Relaxed surfaces of WSi2 (I4/mmm)

Miller indices refer to the conventional cell with roughly a = 3.2 Å, c = 7.8 Å. A slab's termination, or an adsorbate's site, needn't be the most stable one. Unless it was free, the lattice is the bulk crystal's, which may come from another functional.

A (110) slab (14 Si and 7 W atoms), relaxed in r2SCAN+rVV10:
21
Lattice="4.5088 0 0 -2.2294 3.9191 0 0 0 28.3413" pbc="T T F"
Si 2.225 1.328 7.333
Si 0.055 2.591 7.333
W 0 0 7.485
Si 3.393 0.649 9.614
Si -1.114 3.27 9.614
W 1.14 1.96 9.667
W 0 0 11.913
Si 2.261 1.308 11.898
Si 0.019 2.612 11.898
Si 3.391 0.65 14.171
W 1.14 1.96 14.171
Si -1.111 3.269 14.171
W 0 0 16.428
Si 2.261 1.308 16.443
Si 0.019 2.612 16.443
Si 3.393 0.649 18.727
W 1.14 1.96 18.674
Si -1.114 3.27 18.727
W 0 0 20.856
Si 2.225 1.328 21.008
Si 0.055 2.591 21.008

A (101) slab (10 Si and 5 W atoms), relaxed in r2SCAN+rVV10:
15
Lattice="3.2059 0 0 -1.6029 4.2143 0 0 0 28.5851" pbc="T T F"
Si 1.603 0.487 7.475
W 1.603 2.935 8.437
Si 0 1.162 9.306
Si 0 3.569 10.318
W 1.603 1.762 11.347
Si 1.603 4.174 12.312
Si 0 2.358 13.298
W 1.603 0.556 14.293
Si 1.603 2.969 15.287
Si 0 1.153 16.273
W 0 3.564 17.238
Si 1.603 1.757 18.267
Si 1.603 4.165 19.279
W 0 2.391 20.148
Si 1.603 0.625 21.111

A (001) slab (8 Si and 4 W atoms), relaxed in r2SCAN+rVV10:
12
Lattice="3.2059 0 0 0 3.2059 0 0 0 29.0076" pbc="T T F"
Si 0 0 7.43
W 1.603 1.603 8.685
Si 0 0 9.951
Si 1.603 1.603 11.243
W 0 0 12.552
Si 1.603 1.603 13.837
Si 0 0 15.171
W 1.603 1.603 16.455
Si 0 0 17.764
Si 1.603 1.603 19.057
W 0 0 20.323
Si 1.603 1.603 21.578

A (103) slab (16 Si and 8 W atoms), relaxed in r2SCAN+rVV10:
24
Lattice="3.2059 0 0 -1.6029 6.1899 0 0 0 28.8881" pbc="T T F"
Si 1.603 5.363 7.318
Si 0 3.159 7.411
W 1.603 1.198 7.485
Si 0 0.768 9.382
Si 1.603 2.816 9.387
W 0 4.874 9.368
Si 1.603 0.337 11.416
W 0 2.401 11.433
Si 1.603 4.457 11.392
Si 1.603 1.983 13.425
Si 0 4.056 13.439
W 1.603 6.113 13.43
Si 0 5.687 15.449
Si 0 1.57 15.463
W 1.603 3.63 15.458
W 1.603 1.152 17.456
Si 0 3.216 17.473
Si 1.603 5.286 17.496
Si 0 0.738 19.501
Si 1.603 2.785 19.506
W 0 4.87 19.52
W 0 2.355 21.403
Si 1.603 0.395 21.477
Si 1.603 4.38 21.57
